Relaxed structures from a DFT study of Sb on Te's site at the perfect screw dislocation in CdTe (F-43m)

They can include metastable forms and reference structures, such as a clean host or a free molecule. Learned potentials proposed many of the starting structures, and made any amorphous part.

The defect in the dipole's cell (Cd288SbTe287), relaxed in r2SCAN:
576
Lattice="24.4714 -22.6404 2.3182 23.7863 22.6404 -2.3204 0 0 18.5481" pbc="T T T"
Te 14.332 10.688 -0.951
Cd 33.038 11.856 -0.912
Te 19.638 7.011 -0.713
Te 27.675 7.128 -0.68
Te 30.354 10.926 -0.731
Cd 16.989 11.672 -0.713
Cd 22.302 7.99 -0.639
Te 22.314 10.826 -0.602
Cd 24.98 11.802 -0.604
Te 17.014 14.503 -0.571
Cd 27.64 15.607 -0.507
Te 24.973 14.635 -0.429
Cd 19.657 15.515 -0.42
Te 27.587 18.435 -0.222
Te 19.656 18.337 -0.072
Cd 22.295 19.343 -0.093
Te 2.293 -0.458 0.233
Cd 4.95 0.516 0.285
Cd 45.206 0.459 0.341
Cd 14.445 -3.312 0.474
Te 42.544 -0.52 0.467
Te 10.299 -0.444 0.511
Te 4.907 3.343 0.553
Cd 37.204 0.429 0.806
Cd 39.778 4.216 0.778
Cd 7.573 4.286 0.756
Te 7.573 7.121 0.818
Te 36.347 -4.564 0.893
Te 37.095 3.259 0.988
Te 39.744 7.05 0.968
Cd 10.262 8.001 1.105
Cd 34.39 8.046 1.213
Cd 36.134 -7.434 1.263
Te 12.95 3.228 1.307
Cd 12.964 11.667 1.316
Cd 11.918 -6.959 1.408
Cd 12.919 0.394 1.407
Cd 31.682 4.327 1.435
Te 15.642 6.958 1.442
Te 34.375 10.883 1.381
Te 34.447 -0.333 1.453
Te 31.698 7.152 1.458
Te 9.247 -7.947 1.613
Cd 15.641 4.123 1.569
Cd 18.307 7.928 1.61
Cd 26.318 8.049 1.642
Te 18.32 10.762 1.621
Cd 28.996 11.851 1.602
Te 11.927 -4.126 1.726
Te 20.986 3.258 1.734
Te 29.023 3.362 1.682
Te 23.653 7.073 1.685
Te 26.328 10.882 1.709
Cd 20.98 11.745 1.729
Cd 34.173 -3.066 1.781
Te 18.342 -0.567 1.848
Cd 23.646 4.24 1.766
Te 28.991 14.682 1.795
Cd 29.021 0.541 1.875
Te 20.976 14.577 1.901
Cd 23.634 15.561 1.911
Cd 6.463 -3.228 1.981
Te 26.379 -0.455 1.997
Cd 20.994 0.427 1.953
Cd 38.84 -3.403 2.14
Cd 26.255 19.374 2.133
Te 23.603 18.387 2.213
Te 23.836 -4.265 2.45
Te 31.783 -4.255 2.446
Cd 26.473 -3.264 2.432
Cd 18.503 -3.351 2.505
Te 46.556 -0.488 2.632
Te 6.291 -0.439 2.587
Cd 0.956 0.49 2.576
Cd 24.029 -18.396 2.837
Cd 23.945 -7.089 2.779
Te 15.857 -4.302 2.8
Cd 41.13 0.373 2.828
Cd 8.937 0.536 2.835
Te 21.36 -19.355 2.902
Te 21.285 -8.057 2.853
Te 29.346 -7.978 2.86
Te 24.01 -15.563 2.966
Cd 26.68 -14.607 2.98
Te 26.677 -11.768 2.954
Cd 21.302 -10.89 2.983
Cd 29.349 -10.823 3.045
Cd 32.047 -7.106 2.995
Cd 18.64 -14.666 3.088
Te 18.63 -11.832 3.148
Cd 15.92 -7.119 3.105
Te 38.471 -0.671 3.05
Te 41.103 3.219 3.064
Te 8.926 3.358 3.087
Te 34.732 -11.797 3.283
Cd 35.752 4.239 3.338
Cd 38.405 8.018 3.31
Cd 13.261 -10.806 3.502
Te 11.602 7.046 3.454
Te 35.728 7.074 3.507
Te 37.464 -8.145 3.645
Cd 11.602 4.204 3.59
Te 13.253 -7.969 3.682
Te 33.053 3.38 3.721
Cd 14.291 7.929 3.729
Te 14.3 10.764 3.664
Cd 33.039 11.855 3.721
Te 14.303 -0.661 3.847
Cd 33.015 0.563 3.823
Cd 30.344 8.092 3.787
Te 16.97 3.189 3.917
Te 19.643 7.007 3.944
Te 27.678 7.122 3.949
Te 30.355 10.921 3.899
Cd 16.97 11.705 3.926
Cd 40.127 -7.167 4.031
Cd 7.884 -7.017 3.958
Cd 19.632 4.17 4.044
Cd 27.663 4.292 4.001
Cd 22.306 7.988 4.007
Cd 24.98 11.801 4.041
Cd 16.948 0.344 4.129
Te 25.005 3.314 4.087
Te 22.316 10.823 4.051
Te 16.96 14.535 4.06
Cd 27.635 15.607 4.136
Cd 10.461 -3.174 4.17
Te 30.389 -0.43 4.193
Te 24.97 14.632 4.222
Cd 19.616 15.513 4.219
Te 7.817 -4.18 4.266
Te 22.365 -0.506 4.293
Cd 25.014 0.487 4.296
Te 27.588 18.434 4.433
Te 40.11 -4.367 4.468
Te 19.59 18.339 4.541
Cd 22.239 19.333 4.539
Cd 42.739 -3.355 4.55
Cd 22.489 -3.314 4.747
Te 19.849 -4.307 4.835
Te 27.842 -4.236 4.754
Cd 30.468 -3.214 4.762
Te 2.3 -0.454 4.875
Cd 4.955 0.523 4.925
Cd 45.175 0.437 4.972
Te 25.376 -19.323 5.146
Te 25.307 -8.018 5.106
Cd 14.445 -3.31 5.112
Te 42.515 -0.553 5.103
Te 10.302 -0.436 5.149
Cd 19.989 -18.45 5.237
Cd 28.041 -18.358 5.195
Cd 19.935 -7.127 5.168
Cd 27.974 -7.062 5.157
Te 4.913 3.349 5.192
Te 28.032 -15.523 5.301
Cd 22.651 -14.654 5.29
Te 22.651 -11.816 5.299
Cd 25.319 -10.856 5.266
Te 36.294 -4.283 5.268
Te 19.98 -15.613 5.392
Cd 30.705 -14.574 5.441
Te 30.714 -11.733 5.377
Te 17.271 -8.065 5.416
Te 33.433 -7.962 5.362
Cd 39.773 4.203 5.407
Cd 7.578 4.298 5.394
Cd 17.281 -10.896 5.477
Cd 37.142 0.403 5.457
Te 7.577 7.133 5.455
Cd 33.402 -10.812 5.573
Te 37.093 3.245 5.616
Te 39.742 7.04 5.602
Cd 10.263 8.025 5.743
Te 14.599 -11.786 5.793
Cd 34.386 8.049 5.847
Cd 36.11 -7.026 5.892
Te 12.952 3.244 5.943
Cd 12.944 11.77 5.93
Cd 11.918 -6.959 6.043
Cd 12.922 0.408 6.043
Cd 31.682 4.326 6.047
Te 34.373 10.885 6.016
Te 34.401 -0.295 6.147
Te 15.622 7.01 6.078
Te 31.696 7.152 6.084
Te 9.248 -7.948 6.247
Cd 15.634 4.169 6.206
Cd 18.298 7.951 6.249
Cd 29.004 11.846 6.235
Te 29.025 3.356 6.31
Te 23.664 7.066 6.323
Cd 26.327 8.042 6.276
Te 18.298 10.787 6.262
Te 26.338 10.875 6.344
Te 11.927 -4.126 6.361
Te 20.995 3.253 6.374
Cd 23.654 4.234 6.403
Cd 20.965 11.754 6.369
Te 28.999 14.677 6.428
Cd 34.22 -3.057 6.515
Te 18.348 -0.575 6.484
Cd 29.016 0.534 6.496
Te 20.944 14.586 6.542
Cd 23.608 15.562 6.549
Cd 6.463 -3.226 6.625
Te 26.374 -0.46 6.625
Cd 20.998 0.422 6.588
Cd 38.532 -3.442 6.812
Cd 26.216 19.367 6.772
Te 23.555 18.388 6.851
Cd 26.478 -3.272 7.037
Te 23.839 -4.269 7.075
Te 31.795 -4.226 7.126
Cd 18.504 -3.357 7.141
Te 6.295 -0.435 7.226
Cd 0.943 0.483 7.21
Te 46.54 -0.494 7.264
Cd 23.949 -7.092 7.412
Te 15.856 -4.303 7.436
Te 21.348 -19.372 7.537
Cd 24.017 -18.405 7.473
Te 21.287 -8.06 7.488
Te 29.341 -7.977 7.499
Cd 41.112 0.371 7.457
Cd 8.94 0.545 7.472
Te 24.007 -15.57 7.602
Cd 26.677 -14.609 7.616
Te 26.678 -11.77 7.59
Cd 21.301 -10.893 7.619
Cd 32.03 -7.077 7.629
Cd 18.636 -14.671 7.723
Cd 29.35 -10.821 7.68
Cd 15.919 -7.12 7.741
Te 38.452 -0.648 7.697
Te 41.098 3.219 7.699
Te 8.932 3.368 7.724
Te 18.629 -11.836 7.783
Te 34.731 -11.773 7.924
Cd 38.407 8.021 7.942
Cd 35.752 4.244 7.96
Cd 13.26 -10.805 8.138
Te 11.605 7.066 8.088
Te 35.729 7.08 8.139
Te 37.401 -8.036 8.241
Cd 11.607 4.221 8.226
Te 13.252 -7.968 8.319
Te 14.255 10.856 8.305
Te 33.038 3.442 8.363
Cd 14.275 8.011 8.361
Cd 30.348 8.09 8.419
Cd 33.041 11.856 8.359
Te 14.305 -0.66 8.48
Cd 32.969 0.637 8.464
Te 16.975 3.188 8.534
Te 30.359 10.921 8.535
Cd 7.889 -7.019 8.593
Cd 27.67 4.29 8.631
Te 19.649 7.01 8.569
Te 27.682 7.12 8.586
Cd 22.312 7.986 8.639
Cd 16.944 11.742 8.563
Cd 40.071 -7.129 8.672
Te 25.012 3.309 8.725
Cd 19.635 4.173 8.678
Te 22.322 10.821 8.676
Cd 24.987 11.796 8.671
Te 16.907 14.578 8.706
Cd 10.467 -3.173 8.805
Te 30.363 -0.409 8.834
Cd 16.951 0.344 8.759
Te 24.976 14.628 8.842
Cd 27.641 15.602 8.765
Te 7.825 -4.182 8.902
Te 22.366 -0.509 8.929
Cd 25.015 0.482 8.927
Cd 19.578 15.528 8.858
Te 40.042 -4.316 9.059
Te 27.588 18.43 9.053
Cd 42.691 -3.343 9.167
Te 19.511 18.354 9.187
Cd 22.178 19.325 9.179
Te 27.802 -4.239 9.385
Cd 22.492 -3.318 9.374
Cd 30.408 -3.196 9.387
Te 19.851 -4.309 9.47
Te 2.291 -0.459 9.509
Cd 45.169 0.44 9.604
Cd 4.948 0.519 9.56
Te 25.303 -8.021 9.744
Cd 14.447 -3.309 9.749
Te 42.506 -0.541 9.733
Te 25.37 -19.328 9.78
Cd 28.036 -18.361 9.831
Cd 19.936 -7.128 9.802
Cd 27.97 -7.062 9.796
Te 10.304 -0.437 9.783
Te 4.912 3.347 9.827
Cd 19.984 -18.453 9.872
Te 28.031 -15.525 9.937
Cd 22.65 -14.657 9.926
Te 22.651 -11.819 9.935
Cd 25.319 -10.858 9.902
Te 19.978 -15.615 10.027
Te 30.709 -11.732 10.017
Te 33.419 -7.952 10.001
Cd 39.77 4.212 10.037
Cd 7.576 4.301 10.03
Cd 30.703 -14.573 10.08
Cd 17.281 -10.896 10.111
Te 17.271 -8.065 10.051
Te 36.242 -4.245 10.065
Cd 37.138 0.434 10.064
Te 7.582 7.137 10.092
Cd 33.392 -10.801 10.214
Te 39.742 7.048 10.237
Te 37.086 3.271 10.252
Te 14.599 -11.785 10.428
Cd 10.268 8.033 10.382
Cd 34.392 8.052 10.483
Cd 36.087 -7.01 10.559
Te 12.953 3.242 10.574
Cd 12.915 11.871 10.598
Cd 11.919 -6.957 10.681
Cd 12.923 0.406 10.677
Cd 31.675 4.355 10.702
Te 15.637 6.993 10.663
Te 31.695 7.177 10.73
Te 34.376 10.888 10.654
Te 34.382 -0.229 10.764
Cd 15.639 4.154 10.823
Te 9.25 -7.947 10.885
Cd 18.302 7.956 10.872
Cd 26.33 8.041 10.913
Te 18.307 10.792 10.87
Cd 29.005 11.843 10.872
Te 11.929 -4.124 10.999
Te 20.997 3.252 11.007
Te 29.021 3.374 10.953
Cd 23.658 4.233 11.039
Te 23.665 7.066 10.959
Te 26.338 10.874 10.98
Cd 20.974 11.755 10.991
Cd 34.082 -2.969 11.078
Te 18.35 -0.572 11.119
Cd 28.994 0.554 11.133
Te 20.962 14.588 11.146
Te 28.998 14.675 11.063
Cd 21.002 0.421 11.226
Cd 23.626 15.559 11.17
Cd 6.463 -3.23 11.255
Te 26.362 -0.457 11.266
Cd 38.565 -3.364 11.414
Cd 26.231 19.368 11.392
Te 23.572 18.386 11.451
Te 23.822 -4.271 11.713
Te 31.73 -4.224 11.747
Cd 26.456 -3.269 11.674
Cd 18.509 -3.355 11.777
Cd 0.937 0.477 11.845
Te 46.532 -0.498 11.896
Te 6.29 -0.44 11.86
Cd 23.942 -7.093 12.047
Cd 24.016 -18.406 12.108
Te 21.282 -8.061 12.125
Te 29.335 -7.977 12.143
Te 15.86 -4.301 12.072
Cd 41.124 0.4 12.087
Cd 8.936 0.535 12.105
Te 21.347 -19.37 12.172
Te 24.006 -15.571 12.238
Te 26.677 -11.771 12.228
Cd 26.676 -14.611 12.252
Cd 21.3 -10.894 12.254
Cd 29.349 -10.822 12.321
Cd 32.024 -7.075 12.267
Te 38.456 -0.598 12.316
Te 41.102 3.242 12.333
Cd 18.637 -14.669 12.357
Te 18.628 -11.835 12.419
Cd 15.921 -7.118 12.377
Te 8.927 3.357 12.357
Te 34.734 -11.759 12.563
Cd 35.756 4.252 12.605
Cd 38.409 8.026 12.578
Te 11.606 7.044 12.72
Cd 13.262 -10.802 12.774
Te 35.731 7.087 12.78
Cd 11.603 4.202 12.86
Te 14.304 10.769 12.86
Te 13.254 -7.966 12.956
Te 37.321 -7.915 13.001
Te 33.039 3.458 13.01
Cd 14.297 7.932 12.959
Cd 33.042 11.856 12.998
Te 14.305 -0.661 13.115
Cd 32.939 0.656 13.082
Cd 30.346 8.096 13.07
Cd 7.889 -7.02 13.23
Te 16.972 3.19 13.164
Te 19.644 7.011 13.197
Te 27.681 7.125 13.229
Te 30.357 10.926 13.178
Cd 16.962 11.733 13.182
Cd 40.034 -7.112 13.343
Cd 19.633 4.172 13.308
Cd 27.668 4.295 13.28
Cd 22.308 7.988 13.272
Te 22.319 10.824 13.307
Cd 24.985 11.798 13.306
Te 16.973 14.568 13.3
Cd 10.464 -3.176 13.443
Cd 16.95 0.344 13.393
Te 25.011 3.312 13.367
Cd 27.641 15.602 13.4
Te 7.821 -4.184 13.536
Te 30.344 -0.382 13.473
Te 24.975 14.631 13.476
Cd 19.637 15.534 13.475
Te 22.368 -0.507 13.571
Cd 25.018 0.485 13.577
Te 39.919 -4.284 13.746
Te 27.585 18.43 13.685
Cd 42.604 -3.332 13.826
Te 19.578 18.363 13.761
Cd 22.237 19.339 13.782
Te 27.779 -4.235 14.021
Cd 22.492 -3.315 14.019
Cd 30.374 -3.163 14.004
Te 19.851 -4.306 14.11
Te 2.288 -0.462 14.143
Cd 45.178 0.437 14.239
Cd 4.946 0.511 14.195
Te 25.368 -19.334 14.415
Te 25.294 -8.021 14.38
Cd 19.936 -7.126 14.44
Cd 27.956 -7.056 14.432
Cd 14.448 -3.311 14.385
Te 42.506 -0.526 14.367
Te 10.301 -0.441 14.419
Cd 19.992 -18.445 14.508
Cd 28.033 -18.366 14.465
Cd 25.316 -10.857 14.538
Te 4.903 3.337 14.462
Te 28.029 -15.529 14.572
Cd 22.652 -14.654 14.562
Te 22.649 -11.817 14.572
Te 33.425 -7.951 14.648
Te 19.981 -15.608 14.664
Cd 30.702 -14.578 14.716
Te 30.71 -11.736 14.657
Cd 17.283 -10.893 14.748
Te 17.271 -8.062 14.688
Cd 37.175 0.431 14.718
Cd 39.777 4.22 14.677
Cd 7.569 4.276 14.666
Te 7.566 7.11 14.728
Cd 33.394 -10.806 14.855
Te 37.096 3.269 14.891
Te 39.745 7.055 14.874
Cd 10.254 7.982 15.016
Te 14.6 -11.78 15.065
Cd 34.392 8.052 15.125
Te 12.951 3.234 15.212
Cd 12.999 11.515 15.237
Cd 11.92 -6.958 15.318
Te 34.408 -0.26 15.335
Cd 12.922 0.4 15.314
Te 15.629 6.984 15.308
Te 34.376 10.888 15.294
Cd 31.676 4.348 15.356
Te 31.696 7.171 15.377
Te 9.25 -7.947 15.523
Cd 36.068 -7.088 15.46
Cd 15.638 4.147 15.459
Cd 18.297 7.943 15.504
Te 18.309 10.781 15.498
Cd 29.001 11.848 15.513
Te 11.929 -4.125 15.636
Te 20.991 3.256 15.643
Te 29.022 3.373 15.601
Te 23.659 7.07 15.595
Cd 26.323 8.046 15.552
Te 26.333 10.879 15.618
Cd 20.974 11.755 15.626
Cd 23.651 4.237 15.677
Te 28.995 14.679 15.703
Te 18.347 -0.571 15.755
Cd 29.008 0.553 15.807
Te 20.972 14.589 15.785
Cd 23.635 15.566 15.809
Cd 6.461 -3.233 15.891
Te 26.372 -0.453 15.914
Cd 20.998 0.424 15.864
Cd 26.236 19.371 16.029
Cd 34.128 -2.891 16.127
Te 23.576 18.395 16.087
Cd 38.832 -3.328 16.232
Te 31.694 -4.207 16.344
Cd 26.463 -3.265 16.326
Te 23.827 -4.266 16.358
Cd 18.508 -3.354 16.416
Te 46.54 -0.491 16.534
Te 6.287 -0.444 16.497
Cd 0.944 0.482 16.483
Sb 36.31 -4.48 16.58
Cd 24.018 -18.407 16.743
Cd 23.943 -7.089 16.688
Te 15.859 -4.302 16.71
Cd 41.19 0.448 16.737
Cd 8.934 0.527 16.744
Te 21.349 -19.371 16.808
Te 21.283 -8.056 16.764
Te 29.32 -7.978 16.776
Te 24.007 -15.572 16.874
Cd 26.676 -14.612 16.887
Te 26.672 -11.773 16.864
Cd 21.301 -10.889 16.891
Cd 31.996 -7.054 16.88
Cd 18.64 -14.663 16.994
Cd 29.343 -10.824 16.954
Cd 15.921 -7.119 17.016
Te 38.534 -0.551 16.968
Te 8.922 3.348 16.997
Te 41.123 3.278 16.977
Te 18.63 -11.829 17.056
Te 34.734 -11.817 17.195
Cd 35.763 4.243 17.244
Cd 38.409 8.021 17.219
Cd 13.262 -10.803 17.413
Te 11.602 7.026 17.363
Te 35.732 7.078 17.418
Cd 11.599 4.186 17.502
Te 37.571 -8.309 17.575
Te 13.253 -7.966 17.594
Te 33.055 3.414 17.646
Cd 14.306 7.86 17.646
Cd 33.009 0.609 17.716
Cd 30.342 8.096 17.71
Te 14.302 -0.663 17.754
Te 16.967 3.188 17.806
Cd 7.887 -7.021 17.868
Cd 19.628 4.172 17.946
Cd 27.661 4.299 17.92
Cd 40.157 -7.183 17.985
Cd 16.948 0.343 18.031
Te 25.005 3.315 18.004
Cd 10.464 -3.179 18.079
Te 30.392 -0.411 18.117
Te 7.82 -4.184 18.173
Te 22.365 -0.505 18.209
Cd 25.013 0.488 18.217
Te 40.279 -4.365 18.416
Cd 42.887 -3.301 18.483
Te 19.852 -4.303 18.75
Te 27.789 -4.236 18.675
Cd 22.495 -3.312 18.663
Cd 30.395 -3.207 18.659
Te 25.298 -8.018 19.02
Te 25.367 -19.33 19.053
Cd 20.015 -18.423 19.145
Cd 28.033 -18.369 19.103
Cd 19.936 -7.124 19.079
Cd 27.962 -7.058 19.077
Te 28.022 -15.534 19.21
Cd 22.662 -14.644 19.198
Te 22.653 -11.809 19.209
Cd 25.321 -10.853 19.177
Te 33.397 -8.005 19.247
Te 19.989 -15.591 19.301
Te 30.695 -11.754 19.287
Te 17.271 -8.063 19.327
Cd 30.695 -14.594 19.353
Cd 17.283 -10.894 19.387
Cd 33.382 -10.856 19.478
Te 14.601 -11.784 19.703
